Relaxed structures from a DFT study of interstitial H near the interface of amorphous SiO2 on amorphous InGaZnO4

They can include metastable forms and reference structures, such as a clean host or a free molecule. Learned potentials proposed many of the starting structures, and made any amorphous part.

A periodic cell (Ga20HIn20O150Si35Zn20, net moment 1 μB), relaxed in HSE06:
246
Lattice="11 0 0 0 11 0 0 0 26.3236" pbc="T T T"
O 6.879 4.551 0.011
Si 9.326 10.056 0.105
O 7.636 9.96 0.187
O 9.79 0.526 0.396
O 6.735 1.889 0.426
Zn 8.873 2.124 0.537
O 1.562 7.491 0.527
O 4.657 3.743 0.577
Zn 0.443 5.802 0.594
Ga 6.284 0.146 0.728
O 2.167 2.485 0.725
O 2.182 10.444 0.825
In 5.387 5.794 0.941
O 9.538 6.038 1
O 6.632 7.458 1.12
O 9.995 9.028 1.192
In 8.597 7.584 1.865
Ga 0.94 8.696 1.936
Zn 3.002 3.853 1.975
O 9.082 3.205 2.127
In 1.926 0.984 2.208
O 1.067 4.717 2.19
O 6.037 10.765 2.488
O 4.289 5.395 2.692
Ga 10.71 3.576 2.841
Zn 4.606 9.367 2.755
O 2.72 8.445 2.874
O 0.003 7.453 3.101
O 0.754 10.233 3.128
O 5.989 2.822 3.2
O 0.459 1.983 3.325
Zn 7.848 2.431 3.341
O 3.133 2.511 3.447
O 3.51 10.913 3.4
O 8.146 8.517 3.66
Ga 5.518 4.485 3.81
Zn 3.661 6.977 3.791
Zn 7.413 10.279 3.847
O 6.982 5.596 3.894
Zn 0.833 5.872 3.893
In 5.037 1.187 4.041
O 8.547 0.836 4.195
Ga 2.229 9.826 4.197
O 5.127 8.213 4.318
O 10.367 4.494 4.476
In 10.619 0.587 4.64
In 9.942 8.135 4.747
Zn 6.819 7.371 4.854
O 2.409 6.153 5.013
Ga 2.533 2.159 5.166
In 8.401 4.867 5.274
O 6.202 10.895 5.297
O 1.714 0.519 5.42
O 4.738 4.593 5.485
O 7.239 3.16 5.633
O 10.505 9.808 5.706
O 8.565 6.886 5.804
O 2.588 8.973 5.76
O 4.226 1.852 5.921
Zn 5.093 9.32 6.014
O 0.113 6.988 6.147
In 7.883 1.236 6.33
O 10.064 1.826 6.299
O 1.832 3.508 6.258
Zn 10.834 3.607 6.292
Ga 3.11 4.925 6.317
Ga 1.813 7.504 6.548
Ga 5.644 3.54 6.766
O 6.264 7.969 7.002
O 9.38 4.735 7.249
In 2.018 10.466 7.285
Ga 9.766 6.601 7.39
O 8.198 10.558 7.508
O 6.115 1.847 7.64
O 2.589 6.165 7.588
Zn 10.044 9.791 7.584
O 4.256 10.157 7.59
Ga 4.495 0.983 7.663
O 6.556 4.921 7.746
O 3.975 3.88 7.902
Ga 7.514 8.918 7.937
H 0.921 5.771 8.119
O 2.741 1.243 8.239
O 1.598 8.59 8.237
Zn 10.329 1.609 8.314
O 9.177 8.106 8.27
O 0.312 10.95 8.444
O 8.48 2.232 8.489
Ga 2.381 3.005 8.478
Zn 5.835 6.65 8.476
Ga 7.959 4.026 8.6
O 0.542 3.232 8.754
O 0.249 6.066 8.762
Ga 6.814 1.507 9.429
In 2.422 7.082 9.513
O 4.429 7.661 9.467
O 5.035 0.736 9.727
O 6.867 9.176 9.654
Zn 4.827 4.093 9.814
Ga 10.728 4.537 9.771
In 4.779 9.646 9.758
O 8.935 4.91 9.934
O 6.621 3.327 9.964
Zn 0.921 9.682 10.016
O 3.116 3.05 10.267
O 6.364 6.208 10.497
O 3.558 5.599 10.628
O 2.872 10.127 10.784
O 7.684 0.776 10.885
In 8.368 9.759 10.936
O 10.326 10.411 10.879
In 3.178 1.14 11.015
O 1.392 8.017 11.122
O 0.561 4.996 11.342
Ga 7.986 5.861 11.27
O 9.823 2.586 11.449
Ga 4.856 6.725 11.417
Zn 2.405 4.313 11.553
O 9.05 7.274 11.725
In 7.774 2.702 11.826
Ga 10.618 0.952 11.877
O 1.32 1.625 12.021
O 4.78 8.496 12.088
O 5.766 2.534 12.409
In 0.163 6.929 12.398
O 7.646 4.656 12.621
Zn 10.629 3.867 12.693
In 2.73 8.949 12.772
O 7.609 9.506 12.847
O 3.649 1.149 13.084
O 4.618 5.718 13.135
O 9.965 0.081 13.438
O 2.24 6.88 13.408
O 2.487 4.195 13.486
Si 5.154 1.556 13.575
Zn 8.552 7.928 13.565
Ga 5.793 9.215 13.556
O 5.965 0.149 13.693
O 10.295 5.519 13.702
O 10.444 8.421 13.732
Zn 7.942 0.234 13.777
O 1.405 10.171 13.79
In 6.014 4.22 13.947
Si 3.156 5.639 13.934
In 1.958 2.066 14.03
O 8.271 2.128 14.034
O 10.904 2.692 14.194
Si 10.87 9.914 14.175
O 6.7 7.784 14.432
O 4.121 9.235 14.542
O 5.14 2.545 14.822
Si 9.505 2.564 15.014
Si 9.799 5.473 15.238
O 8.697 6.663 15.448
O 3.444 5.656 15.523
O 9.134 4.043 15.573
O 6.401 5.327 15.559
Si 7.049 6.753 15.652
O 10.392 10.055 15.732
O 2.137 2.011 16.001
Si 4.095 9.704 16.109
O 0.076 5.71 16.175
O 9.743 1.565 16.255
O 5.415 10.609 16.31
O 2.782 10.522 16.536
O 7.924 10.788 16.507
Si 9.529 0.024 16.687
Si 3.623 5.135 17.05
O 4.418 3.754 17.103
O 6.694 7.423 17.073
O 4.262 8.466 17.116
Si 2.502 1.003 17.17
Si 6.538 0.204 17.28
O 6.338 1.8 17.431
O 2.127 4.979 17.67
Si 0.611 5.53 17.673
Si 5.301 7.514 17.897
O 3.816 1.426 18.035
Si 4.986 2.538 17.97
O 4.495 6.128 17.989
O 1.304 0.921 18.248
O 9.958 10.763 18.21
O 0.58 7.013 18.324
O 10.621 4.553 18.506
O 6.486 10.551 18.757
Si 10.955 0.708 19.075
O 10.115 2.07 19.296
O 5.768 8.093 19.343
O 5.374 3.094 19.446
O 2.616 8.128 19.631
Si 10.363 3.581 19.769
Si 1.179 7.394 19.758
Si 5.893 9.614 19.923
O 4.37 9.967 20.36
O 0.299 0.035 20.491
O 3.136 3.988 20.468
O 0.192 8.401 20.542
O 1.385 6.035 20.592
O 0.668 3.531 20.704
Si 4.717 3.842 20.697
O 9.119 4.104 20.684
O 5.263 5.357 20.89
Si 3.353 8.838 20.893
Si 1.795 4.576 21.116
O 6.761 9.783 21.262
Si 0.634 9.732 21.366
O 2.206 9.598 21.739
O 4.064 7.664 21.766
O 4.984 3 22.047
Si 5.021 6.405 22.093
Si 8.834 3.965 22.27
O 6.486 6.954 22.439
O 7.558 3.027 22.537
O 1.932 4.716 22.71
O 8.911 8.034 22.838
O 10.85 9.814 22.752
Si 6.785 10.361 22.791
O 6.105 0.825 22.889
Si 6.134 2.421 23.012
O 10.173 3.432 22.993
O 8.55 5.41 22.991
O 8.362 10.599 23.115
Si 7.87 6.874 23.221
O 4.376 5.569 23.349
Si 9.451 9.458 23.424
O 6.123 9.352 23.836
Si 2.928 5.063 23.914
O 5.807 2.875 24.535
Si 10.575 3.458 24.564
O 2.363 6.35 24.735
O 0.74 2.373 24.823
O 2.975 3.701 24.805
O 7.602 6.907 24.827
O 9.696 9.373 25.007
O 2.981 0.924 25.102
O 2.837 9.087 25.076
O 10.891 4.942 25.173
O 9.136 3.183 25.299
Si 2.248 2.367 25.431
In 6.186 8.443 25.627
In 8.702 5.261 25.653
Si 2.756 7.582 25.713
Si 3.178 10.484 25.877
Si 5.964 3.207 26.108
O 4.306 7.276 26.187
O 4.786 10.318 26.31

A periodic cell (Ga40HIn40O300Si70Zn40, charge +1), relaxed in HSE06:
491
Lattice="11 11 0 -11 11 0 0 0 26.3236" pbc="T T T"
O -4.13 4.555 0.001
O -6.243 10.318 0.024
O 4.761 10.316 0.015
Si -1.69 10.085 0.095
Si 9.317 10.078 0.086
O -3.381 9.968 0.183
O 7.626 9.965 0.17
O 9.759 11.548 0.409
O -1.25 11.556 0.413
O -4.289 12.901 0.404
O 6.711 12.895 0.408
O 1.558 7.497 0.523
O 1.557 18.491 0.524
Zn 0.433 5.817 0.579
Zn 8.837 13.144 0.563
Zn -2.159 13.159 0.582
O -6.351 14.765 0.565
O 4.645 14.762 0.567
Zn 0.434 16.804 0.588
O 2.175 2.497 0.727
Ga -4.727 11.161 0.719
Ga 6.276 11.153 0.714
O 2.171 13.495 0.727
O -8.866 10.446 0.817
O 2.143 10.445 0.819
In -5.609 5.803 0.918
In 5.395 5.802 0.918
O -1.473 6.056 0.995
O -1.473 17.049 0.991
O -4.363 7.466 1.121
O 6.643 7.463 1.116
O -1.003 9.053 1.17
O -1.001 20.045 1.163
In -2.39 7.614 1.861
Ga 0.939 8.728 1.913
In -2.386 18.605 1.86
Ga 0.936 19.723 1.906
Zn 3.008 3.871 1.974
Zn 3.003 14.868 1.975
O -1.945 3.218 2.154
O 1.054 4.73 2.174
In -9.09 12.007 2.199
In 1.917 12.002 2.202
O -1.938 14.216 2.183
O 1.055 15.725 2.187
O -4.951 10.783 2.483
O 6.047 10.775 2.476
O 4.326 5.407 2.682
Zn -6.383 9.389 2.726
Zn 4.614 9.38 2.728
O 4.32 16.407 2.679
Ga -0.309 3.603 2.833
O -8.267 8.467 2.842
O 2.73 8.46 2.849
Ga -0.299 14.596 2.864
O -0.006 7.489 3.091
O -10.248 10.253 3.12
O 0.76 10.254 3.126
O -0.005 18.484 3.088
O -5.001 13.827 3.205
O 5.998 13.829 3.191
O 0.443 2.007 3.309
O 0.458 12.999 3.323
O -7.491 10.942 3.355
O 3.516 10.933 3.363
O 3.138 13.531 3.45
Zn 7.86 13.476 3.427
O -7.879 13.543 3.455
Zn -3.137 13.48 3.46
O 8.17 8.539 3.649
O -2.83 8.546 3.655
Zn 3.67 6.989 3.768
Zn -3.58 10.301 3.848
Zn 7.414 10.288 3.838
Ga -5.448 15.501 3.8
Ga 5.546 15.498 3.796
Zn 3.672 17.994 3.756
O -3.995 5.609 3.915
Zn 0.824 5.9 3.865
O -3.985 16.601 3.933
Zn 0.821 16.898 3.883
In -5.966 12.197 4.027
In 5.042 12.195 4.02
Ga -8.757 9.843 4.157
Ga 2.245 9.841 4.168
O -2.433 11.835 4.241
O 8.552 11.834 4.215
O -5.856 8.222 4.279
O 5.146 8.215 4.278
O -0.654 4.533 4.461
O -0.624 15.517 4.499
In -0.368 0.599 4.624
In -0.351 11.604 4.652
Zn -4.157 7.398 4.842
In -1.042 8.143 4.773
In -1.039 19.151 4.767
O 2.417 6.117 4.946
Zn 6.849 7.39 4.851
O 2.425 17.132 4.943
Ga -8.457 13.197 5.178
Ga 2.569 13.189 5.178
O -4.815 10.898 5.277
O 6.186 10.89 5.274
In -2.607 4.937 5.353
O 1.748 11.548 5.411
O -9.275 11.556 5.401
In -2.569 15.936 5.362
O -6.241 15.559 5.466
O 4.774 15.57 5.466
O -3.689 14.167 5.606
O 7.291 14.159 5.598
O -8.379 9.009 5.713
O 2.631 8.994 5.719
O -0.439 9.818 5.711
O -0.471 20.835 5.707
O -2.415 6.946 5.829
O -2.396 17.945 5.825
O -6.767 12.86 5.912
O 4.265 12.866 5.916
Zn -5.911 9.319 5.982
Zn 5.067 9.313 5.982
O 0.175 6.985 6.122
O 0.195 18.018 6.114
Zn -0.151 3.656 6.229
O -0.902 1.869 6.263
O 1.844 3.542 6.299
Ga 3.149 4.956 6.298
In 7.905 12.235 6.33
O -0.881 12.853 6.304
O 1.884 14.546 6.272
Zn -0.116 14.646 6.324
Ga 3.162 15.969 6.287
In -3.062 12.241 6.354
Ga 1.877 7.511 6.518
Ga 1.901 18.514 6.514
Ga -5.329 14.53 6.744
Ga 5.665 14.521 6.755
O -4.752 7.957 6.978
O 6.251 7.954 6.955
In -8.98 10.482 7.245
O -1.559 4.765 7.252
In 2.027 10.475 7.261
O -1.542 15.781 7.284
O 3.003 17.37 7.449
O 2.964 6.353 7.46
Ga -1.027 6.586 7.503
O -2.794 10.502 7.457
O 8.197 10.529 7.458
Ga -0.98 17.622 7.509
Zn -0.932 9.8 7.587
O -6.745 10.155 7.558
O 4.261 10.154 7.573
Ga -6.493 11.979 7.643
O -4.867 12.843 7.603
O 6.151 12.834 7.628
Zn -0.942 20.819 7.592
O -4.385 4.908 7.689
Ga 4.525 11.975 7.66
O -4.409 15.91 7.7
Ga -3.445 8.843 7.902
Ga 7.544 8.864 7.871
O -7.014 14.877 7.903
O 4.016 14.886 7.906
Zn -0.619 1.647 8.238
O 1.578 8.604 8.179
O -8.247 12.251 8.227
O 2.765 12.252 8.208
O 1.61 19.619 8.196
O -1.759 8.095 8.276
Zn -0.626 12.646 8.327
O -1.775 19.125 8.258
Zn -5.282 6.615 8.386
Zn 5.749 6.65 8.402
O -10.664 10.99 8.416
O 0.33 10.971 8.443
O -2.506 13.221 8.44
Ga 2.395 3.012 8.495
H 0.556 5.158 8.529
O 8.518 13.225 8.454
Ga 2.409 14.018 8.452
Ga -2.983 4.033 8.582
Ga -3.008 15.029 8.589
O 0.574 14.245 8.741
O 0.391 6.077 8.778
O 0.373 17.162 8.793
O 0.561 3.276 8.851
In 2.336 6.989 9.403
Ga -4.176 12.498 9.393
Ga 6.854 12.478 9.432
In 2.314 17.951 9.399
O -6.627 7.626 9.498
O 4.378 7.667 9.488
O -4.132 9.122 9.603
O 6.854 9.134 9.574
In -6.225 9.603 9.687
In 4.768 9.638 9.736
O -5.95 11.702 9.667
O 5.064 11.715 9.703
Ga -0.199 15.668 9.657
Zn -6.136 15.104 9.786
Zn 4.857 15.073 9.829
O -4.358 14.314 9.927
O 6.66 14.301 9.932
O -2.032 15.888 9.922
O -2.017 4.841 9.976
Zn 0.915 9.662 9.977
Zn 0.958 20.611 9.95
O 3.136 14.026 10.249
Ga -0.418 3.929 10.325
O -7.85 14.024 10.275
O -4.688 6.122 10.423
O -4.662 17.182 10.416
O 3.574 5.583 10.542
O 3.508 16.557 10.576
O -8.108 10.088 10.743
O 2.848 10.131 10.758
O -3.337 11.74 10.838
O -0.7 21.271 10.766
In 8.357 9.617 10.875
In -2.659 9.726 10.911
O -0.696 10.36 10.856
O 7.73 11.729 10.894
In -7.783 12.098 10.945
O 1.374 7.991 11.041
In 3.157 12.132 10.992
O 1.414 18.985 11.107
O -1.163 2.492 11.228
Ga -3.057 5.832 11.215
Ga -3.044 16.827 11.208
Ga -6.197 6.723 11.315
Ga 4.831 6.78 11.309
O 0.553 15.958 11.323
O -1.232 13.519 11.44
Zn 2.52 4.333 11.537
O 0.608 4.913 11.468
Zn 2.392 15.276 11.536
Ga -0.429 0.85 11.688
O -2.029 7.274 11.678
O -2 18.264 11.667
Ga -0.412 11.913 11.847
In -3.261 13.661 11.821
In 7.796 13.725 11.804
O 1.297 1.398 11.908
O 4.773 8.532 12.043
O 1.289 12.601 11.984
O -6.224 8.468 12.071
In 0.07 6.961 12.253
O -5.293 13.491 12.336
O 5.762 13.512 12.346
In 0.146 17.877 12.329
O -3.396 4.663 12.594
Zn -0.408 14.826 12.625
O -3.412 15.639 12.568
In -8.273 8.878 12.699
In 2.706 8.988 12.735
O 7.585 9.45 12.787
O -3.429 9.495 12.815
O -7.361 12.057 13.028
O 4.619 5.787 13.076
O 3.632 12.148 13.054
O 4.573 16.713 13.081
O 9.956 11.038 13.307
Zn 0.526 4.169 13.367
O 2.241 6.996 13.391
O -1.079 11.074 13.413
O 2.199 17.866 13.401
O 2.47 4.358 13.479
Zn -2.489 7.928 13.55
Ga -5.241 9.209 13.535
Ga 5.764 9.207 13.536
Si -5.879 12.537 13.536
Si 5.146 12.551 13.524
O 2.465 15.174 13.468
Zn -2.487 18.868 13.533
O 5.948 11.135 13.637
Zn 7.909 11.223 13.562
O -0.659 5.629 13.732
O -0.597 8.428 13.654
O -5.055 11.138 13.694
O -0.745 16.493 13.65
O -0.571 19.376 13.659
O -9.641 10.158 13.813
O 1.362 10.191 13.76
Zn -3.086 11.214 13.773
Si 3.182 5.784 13.912
O 8.289 13.093 13.887
In -5.036 15.23 13.897
In 5.964 15.235 13.891
Si 3.127 16.623 13.907
In -9.231 12.311 13.984
In 1.917 13.036 13.998
O -2.769 13.117 14.006
O -0.062 2.551 14.098
Si -0.17 9.907 14.14
Si -0.219 20.867 14.112
O -0.128 13.684 14.16
O -4.332 7.801 14.439
O 6.666 7.796 14.431
O -6.935 9.24 14.507
O 4.093 9.245 14.516
O -5.869 13.546 14.764
O 5.155 13.541 14.771
Si -1.494 2.532 14.88
Si -1.526 13.551 14.978
Si -1.239 5.5 15.23
Si -1.229 16.453 15.191
O -1.847 4.019 15.422
O -2.347 6.665 15.448
O -2.331 17.653 15.386
O -4.627 5.319 15.518
O 3.463 5.761 15.503
O -1.899 15.03 15.538
O -4.626 16.323 15.514
O 3.428 16.651 15.493
Si -3.997 6.749 15.642
Si -3.978 17.746 15.63
O -0.716 21.036 15.647
O -0.661 10.026 15.696
O -8.877 12.888 15.854
O 2.128 12.988 15.964
O -1.315 1.546 16.142
Si -6.94 9.669 16.09
Si 4.069 9.702 16.089
O 0.035 16.698 16.144
O 0.024 5.673 16.195
O -1.288 12.545 16.213
O -5.63 10.585 16.299
O 5.369 10.634 16.284
O -8.258 10.471 16.544
O 2.747 10.498 16.532
O -3.116 10.777 16.486
O 7.87 10.775 16.524
Si 9.464 11.025 16.634
Si -1.508 11.009 16.658
Si 3.617 5.166 17.009
O -6.603 14.773 17.028
Si 3.588 16.121 17.021
O -4.338 7.389 17.078
O 6.693 7.391 17.068
O -6.768 8.418 17.072
O 4.271 8.463 17.088
Si -8.525 11.984 17.118
Si 2.474 11.99 17.147
O 4.381 14.74 17.063
Si -4.503 11.196 17.258
Si 6.486 11.212 17.271
O -4.7 12.795 17.388
O 6.304 12.81 17.416
O 2.118 4.98 17.617
O 2.089 15.963 17.63
Si 0.573 16.514 17.643
Si 0.597 5.513 17.679
Si -5.736 7.486 17.89
Si 5.298 7.51 17.886
Si -6.046 13.558 17.908
O 4.483 6.128 17.985
O 3.782 12.421 18.019
O -7.222 12.451 17.963
Si 4.947 13.538 17.951
O 4.457 17.101 17.982
O 9.96 10.774 18.135
O -1.073 10.757 18.18
O 1.265 11.927 18.213
O -9.729 11.981 18.188
O 0.56 6.999 18.318
O 0.548 17.997 18.297
O -0.373 4.53 18.522
O -0.407 15.538 18.489
O -4.556 10.554 18.742
O 6.422 10.567 18.751
Si -0.064 0.715 19.024
Si -0.076 11.701 19.048
O -0.92 2.06 19.287
O -5.278 8.092 19.326
O 5.755 8.097 19.331
O -0.916 13.061 19.287
O -5.672 14.116 19.388
O 5.334 14.106 19.422
O 2.589 8.1 19.636
O 2.581 19.108 19.613
Si 1.138 18.38 19.735
Si -0.652 3.561 19.782
Si 1.147 7.377 19.759
Si -0.658 14.571 19.758
Si -5.152 9.615 19.905
Si 5.854 9.618 19.916
O -6.68 9.965 20.331
O 4.329 9.955 20.354
O -10.694 11.019 20.421
O 3.109 3.996 20.455
O 0.159 8.388 20.535
O 0.282 11.02 20.457
O 3.113 15.012 20.462
O 0.15 19.394 20.511
O 1.332 6.012 20.588
O 1.333 17.029 20.582
O 0.65 3.497 20.722
O -1.893 4.096 20.694
O 0.649 14.518 20.692
Si -6.306 14.849 20.661
Si 4.694 14.854 20.68
O -1.891 15.102 20.686
O 5.245 5.361 20.869
Si -7.684 8.826 20.871
Si 3.322 8.822 20.892
O 5.256 16.363 20.875
Si 1.768 4.562 21.117
Si 1.763 15.577 21.108
Si 0.605 9.726 21.347
O -4.294 9.78 21.253
O 6.721 9.79 21.257
Si 0.602 20.727 21.323
O -6.958 7.663 21.748
O -8.833 9.577 21.721
O 2.172 9.581 21.735
O 4.044 7.657 21.768
O -6.022 13.999 22.003
O 4.966 14.008 22.028
Si -5.998 6.408 22.078
Si 5.008 6.4 22.08
Si -2.186 3.962 22.277
Si -2.177 14.966 22.271
O 6.473 6.95 22.427
O -4.537 6.961 22.438
O -3.456 14.034 22.538
O 7.539 14.023 22.54
O 1.918 4.716 22.709
O -0.183 9.829 22.729
O 1.904 15.721 22.704
O -0.196 20.849 22.699
O -2.109 8.038 22.842
Si -4.254 10.366 22.778
Si 6.743 10.368 22.785
O -2.109 19.047 22.832
O -4.926 11.832 22.877
O 6.063 11.831 22.889
O -0.849 3.432 23.009
O -2.473 5.41 22.998
Si -4.887 13.429 22.991
Si 6.106 13.428 23.001
O -0.845 14.428 23.006
O -2.455 16.416 22.994
O -2.675 10.602 23.089
O 8.319 10.61 23.11
Si -3.152 6.878 23.217
Si -3.143 17.88 23.208
O 4.369 5.559 23.338
O 4.354 16.568 23.332
Si -1.577 9.473 23.408
Si 9.424 9.48 23.401
O -4.91 9.368 23.841
O 6.085 9.359 23.835
Si 2.922 5.06 23.907
Si 2.91 16.062 23.901
O -5.225 13.889 24.512
O 5.778 13.891 24.522
Si -0.439 3.463 24.576
Si -0.439 14.456 24.576
O 2.366 6.344 24.739
O 2.357 17.347 24.736
O 0.727 2.38 24.839
O 2.967 3.697 24.797
O -3.419 6.915 24.826
O 0.726 13.371 24.837
O 2.96 14.7 24.793
O -3.411 17.918 24.817
O -1.324 9.414 24.992
O -1.304 20.414 24.983
O -8.173 9.088 25.078
O 2.829 9.088 25.076
O -8.032 11.923 25.11
O 2.971 11.924 25.109
O -0.121 4.953 25.171
O -0.116 15.945 25.172
O -1.873 3.196 25.323
O -1.872 14.191 25.325
Si 2.24 2.371 25.431
Si 2.239 13.37 25.43
In -2.308 5.276 25.647
In 6.186 8.447 25.62
In -4.816 8.452 25.625
In -2.303 16.276 25.636
Si 2.754 7.582 25.71
Si 2.751 18.58 25.709
Si -7.845 10.483 25.885
Si 3.159 10.483 25.882
Si -5.053 14.219 26.083
Si 5.945 14.217 26.093
O -6.696 7.283 26.184
O 4.306 7.285 26.188
O -4.129 15.558 26.31
